Relaxed structures: amorphous Sb13Ge11Se76

A learned potential made each cell by melting and quenching, and DFT then relaxed it at 0 K.

A cell of the glass, with its volume free (Ge11Sb12Se74), relaxed in r2SCAN+rVV10:
97
Lattice="14.3782 0 0 0 14.3782 0 0 0 14.3782" pbc="T T T"
Se 6.057 3.663 0.256
Se 0.11 6.599 0.376
Se 9.326 8.953 0.578
Se 0.35 11.612 0.664
Se 9.789 5.026 0.83
Se 13.009 3.204 0.872
Ge 3.813 3.523 0.941
Se 8.665 13.535 0.954
Se 1.59 0.561 1.071
Se 10.69 2.897 1.114
Ge 4.111 7.025 1.585
Se 3.672 1.304 1.892
Se 11.565 11.825 2.019
Se 6.374 7.493 2.054
Se 7.537 11.852 2.192
Se 2.68 8.776 2.342
Se 10.519 13.914 2.356
Ge 0.595 7.587 2.468
Se 3.501 5.038 2.74
Se 10.124 6.154 2.853
Se 5.584 12.909 2.927
Se 13.587 0.234 3.208
Sb 14.116 2.826 3.21
Se 8.289 2.644 3.27
Se 13.402 9.083 3.419
Se 2.334 12.422 3.54
Se 6.089 2.185 4.01
Se 0.581 5.887 4.119
Ge 0.94 14.006 4.7
Se 12.083 3.548 4.766
Sb 9.028 4.705 4.756
Se 6.053 14.333 4.769
Se 9.137 9.972 4.904
Se 2.255 1.604 5.058
Sb 12.901 7.175 5.131
Se 2.654 10.685 5.141
Se 6.682 5.793 5.167
Se 6.9 9.432 5.383
Se 9.036 13.951 5.807
Se 11.34 14.039 6.238
Se 5.991 11.33 6.421
Ge 11.63 2.034 6.551
Se 10.44 8.967 6.59
Se 0.03 12.975 6.577
Se 3.952 3.845 7.085
Ge 2.111 11.957 7.071
Ge 2.11 2.373 7.302
Se 14.295 7.828 7.258
Se 3.952 7.898 7.321
Se 3.776 13.646 7.423
Se 9.584 2.872 7.46
Se 6.965 5.459 7.49
Ge 8.733 0.685 7.9
Se 0.243 3.69 7.993
Se 10.686 10.803 8.121
Se 13.163 1.907 8.38
Sb 2.821 5.81 8.41
Se 7.304 11.526 8.385
Se 12.549 6.768 8.521
Se 7.59 7.492 8.497
Se 2.419 0.554 8.852
Se 6.638 0.98 9.022
Se 1.888 10.673 9.061
Se 13.918 10.681 9.116
Ge 5.339 7.865 9.266
Se 13.275 12.87 9.667
Se 10.018 14.109 9.665
Sb 5.395 12.005 10.083
Se 9.952 5.681 10.19
Se 4.603 5.877 10.324
Se 10.667 10.033 10.31
Ge 8.011 0.187 10.836
Se 4.926 9.523 10.941
Se 8.412 9.489 10.906
Se 1.269 7.151 11.055
Sb 13.067 7.207 11.07
Se 0.319 1.326 11.508
Se 4.567 1.63 11.576
Se 13.199 4.719 11.714
Ge 9.146 7.367 11.715
Se 10.865 4.244 11.816
Se 7.183 12.627 11.942
Sb 14.009 13.2 12.141
Se 3.001 12.877 12.414
Se 8.321 1.852 12.47
Se 7.313 6.398 12.79
Sb 2.384 1.162 12.964
Se 11.764 14.066 13.115
Se 10.806 8.019 13.332
Sb 1.685 8.223 13.44
Se 3.945 6.875 13.607
Se 13.299 10.321 13.571
Sb 6.091 1.229 13.678
Se 2.154 3.713 13.672
Sb 11 11.684 13.809
Sb 6.825 8.592 14.091
Se 2.598 11.542 14.278

A cell of the glass, with its volume free (Ge11Sb14Se78), relaxed in r2SCAN+rVV10:
103
Lattice="14.5862 0 0 0 14.5862 0 0 0 14.5862" pbc="T T T"
Se 5.953 6.962 0.079
Se 10.891 2.171 0.204
Sb 13.715 9.028 0.166
Se 6.63 14.347 0.448
Se 6.351 10.663 0.468
Se 14.163 4.378 0.659
Ge 7.08 4.943 0.754
Ge 4.088 2.983 1.091
Se 3.194 8.915 1.232
Se 13.899 0.399 1.431
Ge 12.888 2.578 1.402
Se 7.457 12.458 1.541
Se 11.351 11.772 1.619
Se 10.552 5.985 1.697
Se 3.315 5.114 1.806
Sb 4.222 11.234 1.83
Se 10.036 0.852 1.986
Se 0.67 11.528 2.004
Se 14.321 7.626 2.313
Ge 11.955 13.982 2.372
Se 7.696 8.332 2.573
Se 4.59 1.839 3.061
Se 7.27 4.542 3.099
Ge 8.81 6.375 3.29
Sb 1.453 9.327 3.289
Sb 5.264 7.838 3.517
Se 12.183 3.144 3.665
Se 10.315 10.962 3.716
Se 1.198 2.714 3.784
Sb 3.45 4.086 4.217
Se 12.002 7.387 4.224
Se 4.851 10.316 4.195
Se 14.087 4.297 4.392
Se 8.51 14.314 4.422
Se 7.152 12.302 4.6
Se 12.497 14.082 4.662
Ge 11.934 9.708 4.929
Se 1.698 13.593 4.947
Se 14.082 10.647 5.092
Se 4.002 13.824 5.206
Se 2.147 6.584 5.255
Se 10.023 6.581 5.34
Sb 10.357 13.189 5.864
Se 5.942 7.528 6.062
Sb 0.672 1.065 6.214
Se 8.223 4.461 6.506
Se 8.712 9.487 6.544
Se 2.876 2.234 6.822
Ge 3.681 7.546 6.769
Se 7.572 11.555 6.82
Se 6.648 1.587 7.124
Se 10.979 9.834 7.14
Se 2.732 9.711 7.181
Se 10.266 0.816 7.429
Sb 0.326 8.787 7.443
Se 4.342 13.022 7.391
Sb 5.869 4.035 7.526
Se 11.704 3.85 7.639
Se 13.066 5.77 7.856
Se 13.948 11.12 8.249
Se 12.258 14.576 8.322
Ge 9.562 4.634 8.488
Ge 5.321 0.293 8.564
Se 0.885 14.54 8.813
Se 3.984 6.593 8.996
Ge 2.169 1.885 9.08
Se 9.683 6.816 9.3
Se 5.757 10.092 9.394
Se 5.97 7.775 9.594
Se 1.109 3.858 9.78
Se 0.759 7.585 9.79
Se 6.968 13.653 9.826
Se 6.595 4.481 10.006
Se 8.569 3.2 10.121
Sb 12.213 6.871 10.083
Se 4.185 1.594 10.255
Sb 13.269 2.735 10.287
Se 2.891 12.372 10.272
Se 11.261 10.383 10.531
Se 13.523 11.135 10.573
Se 11.618 13.958 10.556
Se 10.778 1.394 11.185
Se 4.643 11.007 11.291
Se 6.923 0.617 11.593
Se 12.41 4.78 11.63
Sb 1.541 9.065 11.795
Se 2.72 13.769 12.138
Se 4.061 8.391 12.368
Se 8.307 11.837 12.361
Se 14.138 1.591 12.486
Ge 10.525 11.074 12.732
Se 4.343 6.127 13.123
Se 0.738 13.002 13.146
Sb 1.07 3.511 13.263
Sb 8.645 14.211 13.323
Se 0.578 7.327 13.403
Se 11.812 7.784 13.453
Se 12.043 12.59 13.586
Se 9.942 9.113 13.953
Se 5.99 3.191 14.186
Se 9.251 5.374 14.416
Se 1.585 11.14 14.366
Se 2.519 1.692 14.466

A cell of the glass, with its volume free (Ge11Sb12Se74), relaxed in r2SCAN+rVV10:
97
Lattice="14.4111 0 0 0 14.4111 0 0 0 14.4111" pbc="T T T"
Se 8.236 2.287 0.021
Se 5.531 7.433 0.053
Se 13.25 5.706 0.227
Se 1.152 5.729 0.476
Se 12.334 10.087 0.682
Sb 7.281 0.028 0.884
Ge 2.903 2.661 0.886
Se 4.563 4.268 0.882
Se 1.847 13.851 0.886
Se 4.749 11.314 1.258
Ge 2.407 11.597 1.445
Se 3.839 0.543 1.545
Se 9.922 2.919 1.521
Se 8.229 9.545 1.533
Sb 11.503 0.775 1.636
Se 12.995 12.075 1.751
Ge 10.547 9.357 2.082
Se 1.264 3.275 2.488
Se 10.751 7.03 2.506
Se 9.202 13.691 2.605
Sb 0.351 1.056 3.531
Se 1.711 10.605 3.465
Se 6.226 1.719 3.579
Se 13.978 11.61 3.805
Ge 8.175 10.009 3.88
Se 6.215 5.495 3.954
Se 9.608 4.097 4.063
Se 1.539 6.889 4.128
Se 10.518 10.542 4.136
Se 13.822 5.74 4.222
Se 12.844 2.644 4.298
Sb 4.456 3.61 4.305
Se 6.626 11.698 4.34
Se 12.038 7.217 4.493
Ge 8.213 2.27 4.708
Se 9.396 0.229 4.866
Se 2.113 0.542 5.316
Se 8.193 8.196 5.462
Se 4.394 8.738 5.518
Se 2.603 5.592 5.675
Ge 6.09 7.072 5.675
Se 9.383 4.884 6.412
Sb 11.515 2.233 6.549
Sb 5.877 10.595 6.601
Se 3.739 12.053 6.741
Se 4.674 3.059 6.848
Se 7.938 3.082 6.947
Se 12.609 14.322 7.067
Sb 2.155 2.354 7.243
Se 1.209 8.767 7.245
Se 10.034 11.234 7.153
Se 13.593 7.599 7.388
Se 13.237 3.785 7.788
Se 6.161 6.055 7.846
Se 2.746 7.125 7.95
Sb 4.921 14.01 7.977
Se 10.231 9.155 8.234
Se 13.592 11.318 8.247
Ge 12.547 9.243 8.805
Se 9.049 12.644 8.753
Se 2.805 0.565 9.034
Se 6.675 8.03 9.04
Ge 11.974 0.068 9.332
Se 10.41 1.88 9.526
Se 1.455 5.884 9.528
Se 10.75 6.313 9.602
Se 2.997 4.186 9.787
Sb 11.909 3.99 10.03
Se 5.4 12.46 10.044
Ge 0.084 10.982 10.423
Se 10.738 12.703 10.365
Se 2.412 10.747 10.454
Se 13.946 0.239 10.682
Se 4.965 8.049 10.682
Se 13.372 8.944 11.025
Se 7.022 13.772 11.121
Se 14.164 3.797 11.281
Se 6.076 2.789 11.548
Se 7.724 9.932 11.829
Se 13.64 12.697 11.925
Sb 10.497 6.913 12.187
Se 9.958 9.513 12.335
Ge 6.626 7.908 12.419
Se 10.734 3.808 12.516
Sb 4.137 4.341 12.503
Se 8.086 6.053 12.46
Sb 2.522 12.463 12.481
Se 5.679 0.67 12.554
Se 2.311 2.525 12.978
Se 2.025 6.921 12.995
Se 4.961 11.798 13.339
Ge 12.94 3.7 13.354
Se 10.895 14.281 13.707
Se 3.441 8.475 14.048
Se 1.302 10.68 13.981
Se 9.072 12.826 14.187
Se 13.489 1.647 14.322

A cell of the glass, with its volume free (Ge11Sb14Se78), relaxed in r2SCAN+rVV10:
103
Lattice="14.6649 0 0 0 14.6649 0 0 0 14.6649" pbc="T T T"
Se 4.706 9.258 0.269
Sb 8.193 5.507 0.423
Se 12.765 9.908 0.414
Se 4.24 0.743 0.704
Se 5.891 4.196 0.698
Se 11.199 6.463 0.725
Sb 2.461 11.61 0.82
Se 4.097 7.091 0.881
Se 8.245 12.342 1.364
Se 13.36 1.096 1.497
Se 8.088 10.037 1.544
Ge 0.927 0.308 1.613
Se 11.296 8.476 1.739
Ge 1.911 7.582 1.801
Sb 14.501 3.422 2.029
Ge 5.799 9.945 2.338
Se 0.809 12.817 2.495
Se 7.956 1.591 2.625
Se 1.928 9.745 2.722
Se 1.972 2.102 2.781
Se 5.852 4.775 2.99
Se 4.979 12.091 3.008
Se 11.147 3.442 3.134
Se 11.096 11.804 3.145
Se 8.777 3.73 3.25
Se 7.003 6.834 3.312
Se 1.905 5.968 3.589
Se 13.035 7.701 3.709
Se 5.394 8.389 4.096
Sb 11.201 14.282 4.337
Sb 13.921 10.032 4.394
Se 7.24 0.5 4.55
Se 4.872 0.691 4.519
Ge 10.233 11.146 5.243
Se 4.396 11.384 5.193
Se 13.621 13.909 5.222
Se 14.027 3.381 5.378
Ge 11.621 3.471 5.467
Se 8.575 9.598 5.453
Se 3.715 4.018 5.649
Sb 0.283 6.738 5.57
Se 9.708 7.054 5.696
Se 1.042 9.125 6.088
Se 6.396 11.916 6.298
Se 9.787 13.235 6.269
Se 4.164 1.85 6.426
Se 5.556 5.278 6.394
Se 12.177 10.338 6.522
Se 10.901 1.538 6.691
Se 10.235 4.888 6.69
Ge 10.996 8.303 7.229
Se 14.496 2.557 7.518
Sb 13.119 0.289 7.553
Se 1.841 5.789 7.704
Se 4.27 8.883 7.718
Se 5.915 13.832 7.672
Se 1.623 14.155 7.747
Se 2.672 12.077 8.289
Se 12.676 7.05 8.382
Sb 4.621 6.414 8.55
Sb 6.506 9.398 8.953
Se 7.172 6.891 9.052
Se 9.899 9.242 9.108
Se 6.504 2.778 9.363
Se 1.068 10.783 9.381
Se 1.321 7.289 9.474
Se 4.196 3.339 9.553
Se 6.789 13.052 9.703
Se 10.887 12.866 9.821
Sb 8.896 14.594 9.793
Ge 1.557 0.137 10.068
Se 9.995 4.633 10.132
Ge 11.795 8.293 10.209
Se 11.816 1.485 10.479
Se 1.181 2.402 10.714
Se 14.45 13.511 10.935
Se 3.693 14.307 10.903
Se 11.995 3.827 10.974
Se 13.109 10.096 11.133
Se 0.408 5.989 11.228
Se 5.628 9.201 11.446
Se 7.102 2.497 11.608
Sb 2.044 9.992 11.743
Se 4.357 11.18 11.704
Sb 3.578 2.112 11.795
Ge 8.561 4.384 12.04
Ge 10.466 12.696 12.151
Se 11.329 7.208 12.291
Sb 13.377 0.645 12.438
Se 8.807 14.362 12.371
Se 7.45 6.347 12.696
Se 9.63 10.541 12.743
Sb 2.327 6.57 12.978
Ge 11.732 9.459 12.978
Se 0.712 11.314 13.577
Se 12.145 13.332 13.678
Se 9.65 3.614 13.99
Se 5.923 14.557 13.987
Se 0.332 3.517 14.124
Se 2.235 0 14.245
Se 2.56 4.222 14.18
Se 6.392 12.304 14.438
Se 0.46 7.351 14.603

A cell of the glass, with its volume free (Ge11Sb12Se74), relaxed in r2SCAN+rVV10:
97
Lattice="14.3543 0 0 0 14.3543 0 0 0 14.3543" pbc="T T T"
Se 5.737 13.536 0.044
Ge 0.583 2.626 0.112
Ge 11.33 8.214 0.065
Se 5.259 7.644 0.184
Se 13.897 4.744 0.528
Se 9.016 8.276 0.56
Sb 10.193 1.159 0.664
Se 1.164 8.012 0.982
Se 1.415 11.664 1.185
Se 11.118 13.042 1.192
Ge 2.724 9.735 1.386
Sb 5.05 2.876 1.549
Se 3.405 4.847 1.604
Se 3.284 0.865 1.741
Se 7.606 11.005 1.728
Sb 13.841 9.87 1.869
Se 12.219 7.2 1.974
Se 6.062 12.647 2.238
Se 1.233 1.829 2.282
Se 11.67 2.63 2.305
Se 8.329 1.124 2.44
Se 8.324 5.347 2.848
Se 9.696 12.179 2.915
Sb 9.574 7.711 3.154
Se 3.712 9.235 3.517
Se 10.995 10.434 3.554
Se 0.808 5.76 3.785
Se 13.118 13.995 3.833
Se 5.506 3.205 4.083
Sb 9.966 2.174 4.17
Sb 6.166 5.812 4.193
Se 12.814 5.109 4.252
Se 1.643 9.25 4.645
Se 2.106 12.947 4.736
Se 7.372 8.724 4.781
Se 11.153 14.201 5.05
Se 2.122 4.406 5.089
Se 0.518 0.122 5.43
Sb 5.052 0.12 5.369
Se 12.91 2.874 5.402
Se 12.363 6.626 5.936
Se 5.545 11.953 5.927
Se 7.605 0.61 5.979
Se 1.98 11.037 6.133
Se 9.892 6.092 6.223
Se 7.196 5.123 6.495
Se 4.094 7.601 6.745
Se 9.428 11.523 6.691
Ge 8.385 9.366 6.786
Ge 7.468 12.819 6.997
Sb 2.168 5.925 7.26
Se 3.961 0.882 7.605
Se 12.793 3.412 7.627
Se 9.964 7.831 7.801
Se 8.918 2.68 8.181
Sb 5.642 6.252 8.34
Se 0.715 8.96 8.342
Se 6.629 9.466 8.427
Se 13.028 10.132 8.371
Se 0.614 3.02 8.47
Se 3.798 4.371 8.483
Se 13.473 12.344 8.917
Se 3.457 11.656 9.094
Ge 4.777 13.641 9.149
Se 6.851 2.875 9.248
Se 7.102 13.214 9.289
Se 9.955 4.396 9.431
Se 0.543 1.051 9.821
Se 0.8 7.674 10.317
Ge 7.824 9.299 10.532
Se 10.172 9.779 10.523
Se 4.37 8.375 10.73
Se 11.042 1.019 10.841
Se 10.102 12.105 10.832
Se 13.385 4.213 11.087
Se 4.338 0.089 11.339
Ge 9.768 2.982 11.325
Se 13.401 12.252 11.292
Ge 13.215 1.86 11.367
Se 7.552 2.044 11.356
Se 7.822 7.061 11.371
Sb 3.308 12.033 11.65
Se 2.277 8.784 11.766
Se 1.042 13.331 11.916
Se 6.78 10.719 12.093
Ge 5.624 7.01 12.261
Se 5.182 4.703 12.373
Se 11.952 7.129 12.392
Se 2.339 2.684 12.9
Ge 12.315 4.904 13.078
Sb 9.004 11.562 13.234
Se 10.099 4.024 13.446
Sb 2.835 5.178 13.443
Se 13.298 1.124 13.627
Se 7.897 13.976 13.59
Se 12.479 10.244 14.01
Se 4.628 9.895 14.312

A cell of the glass, with its volume free (Ge11Sb14Se78), relaxed in r2SCAN+rVV10:
103
Lattice="14.7294 0 0 0 14.7294 0 0 0 14.7294" pbc="T T T"
Se 4.77 4.019 0.001
Se 6.627 2.592 0.121
Se 0.326 12.075 0.082
Se 10.177 4.021 0.525
Se 8.115 7.461 0.617
Se 5.765 7.561 0.951
Sb 12.76 11.297 1.14
Se 2.659 9.211 1.2
Se 10.557 14.366 1.245
Se 13.796 8.175 1.539
Se 8.91 12.694 1.608
Sb 14.521 1.664 1.654
Se 3.103 13.242 1.687
Se 5.027 5.524 1.816
Se 3.163 2.018 1.918
Se 5.952 10.951 1.971
Se 5.487 13.216 2.083
Se 12.417 13.632 2.44
Se 9.934 10.882 2.5
Se 1.44 3.481 2.581
Se 9.151 4.31 2.608
Se 12.38 2.502 2.847
Ge 8.855 6.664 2.76
Se 2.642 0.101 3.294
Sb 1.386 8.859 3.41
Se 13.971 10.638 3.468
Se 10.643 7.997 3.588
Se 0.064 12.719 4.245
Se 13.644 5.714 4.29
Se 6.047 2.731 4.508
Se 7.278 6.947 4.479
Se 3.117 10.619 4.464
Se 8.164 14.415 4.486
Se 3.742 7.033 4.571
Ge 13.195 3.422 4.852
Sb 8.571 9.179 4.984
Se 3.841 3.091 5.19
Sb 6.57 12.229 5.287
Ge 6.671 0.853 5.876
Se 0.21 2.297 6.023
Ge 3.887 9.012 5.995
Se 11.822 14.643 6.086
Ge 3.877 5.257 6.154
Ge 13.404 12.881 6.188
Se 11.346 3.349 6.284
Sb 10.51 6.299 6.327
Se 13.129 6.833 6.287
Se 4.909 14.018 6.309
Se 12.278 10.83 6.623
Se 5.993 9.713 6.816
Se 8.53 12.578 6.987
Se 9.643 8.608 7.255
Ge 13.504 0.939 7.409
Se 5.674 5.673 7.642
Se 2.031 5.181 7.684
Se 7.562 2.086 7.751
Se 2.366 8.674 7.803
Se 0.149 13.746 7.848
Sb 12.766 4.29 8.411
Se 2.777 10.788 8.778
Se 8.333 11.119 8.825
Se 10.548 5.558 8.897
Se 12.928 10.699 8.86
Se 8.786 0.536 9.082
Se 3.479 1.955 9.101
Ge 3.862 5.391 9.157
Se 12.687 1.828 9.428
Sb 5.36 14.521 9.564
Sb 5.144 9.882 9.944
Sb 11.366 12.349 10.264
Se 6.726 12.038 10.395
Sb 11.048 8.526 10.466
Se 3.252 13.28 10.499
Sb 1.611 0.603 10.588
Se 3.627 7.256 10.615
Se 13.66 8.19 10.622
Se 4.284 3.57 10.667
Se 7.168 6.538 10.764
Se 0.798 4.032 11.077
Se 7.577 8.775 11.116
Ge 8.218 1.177 11.314
Se 13.678 13.227 11.296
Se 9.097 3.35 11.536
Se 13.242 4.504 11.492
Se 5.981 0.748 11.927
Se 5.218 6.225 12.084
Se 10.808 10.609 12.083
Se 10.463 6.696 12.309
Se 3.86 10.119 12.276
Ge 13.693 6.709 12.446
Se 9.536 14.364 12.571
Se 11.463 1.044 12.863
Se 2.417 0.938 12.988
Se 0.203 10.409 13.163
Se 1.175 6.717 13.339
Se 5.017 11.85 13.301
Se 12.925 14.006 13.384
Sb 1.531 3.344 13.532
Sb 8.094 4.439 13.718
Se 12.017 7.241 14.035
Se 13.804 2.973 14.247
Se 6.751 10.785 14.456
Ge 0.729 8.632 14.683
